Relaxed point defects in Mo3Al2C (P4132)

Each is one defect in a periodic cell, named by the atoms that it adds and removes. Nearby atoms may have rearranged, and its site needn't be the most stable one. Unless it was free, the lattice is the bulk crystal's, which may come from another functional.

One Al vacancy (Al15C8Mo24), relaxed in r2SCAN:
47
Lattice="-6.8526 -6.8526 0 0 6.8526 6.8526 -6.8526 0 -6.8526" pbc="T T T"
Mo -9.952 -2.55 -4.803
C -11.119 -4.266 -4.266
Mo -8.311 -0.358 -4.111
Al -7.245 -2.876 -3.948
Mo -5.987 1.427 -3.711
Mo -9.403 -4.803 -3.1
Al -4.002 -0.525 -3.01
Al -10.8 -0.393 -2.876
Mo -11.656 -3.1 -2.55
C -7.607 0.879 -2.499
Al -9.056 -2.204 -2.204
Mo -6.547 -0.959 -2.042
Mo -7.211 -4.111 -1.458
Mo -7.184 2.668 -1.406
Al -4.654 1.241 -1.247
Mo -8.895 0.305 -0.959
Mo -2.052 0.262 -1.013
C -5.974 -2.499 -0.755
C -5.959 4.369 -0.75
Al -9.862 2.851 -0.525
Al -9.729 -3.948 -0.393
Mo -10.964 -1.458 -0.358
Mo -4.184 -1.406 -0.331
Mo -7.811 -2.042 0.305
Mo -7.865 4.801 0.262
Al -6.406 0.447 0.447
Mo -5.433 3.097 0.821
Mo -5.425 -3.711 0.866
C -9.352 -0.755 0.879
C -2.483 -0.75 0.894
Al -0.913 1.813 1.076
Al -8.1 2.198 1.241
Mo -3.755 0.821 1.42
Mo -10.563 0.866 1.427
Al -5.776 5.94 1.813
Mo -3.208 4.39 2.067
Al -5.611 -1.247 2.198
C -4.255 2.598 2.598
Mo -8.258 -0.331 2.668
Al -7.378 -3.01 2.851
Mo -6.032 1.42 3.097
Mo -2.463 2.067 3.644
C -7.602 0.894 4.369
Mo -4.786 3.644 4.39
Al -2.217 4.636 4.636
Mo -6.591 -1.013 4.801
Al -5.039 1.076 5.94
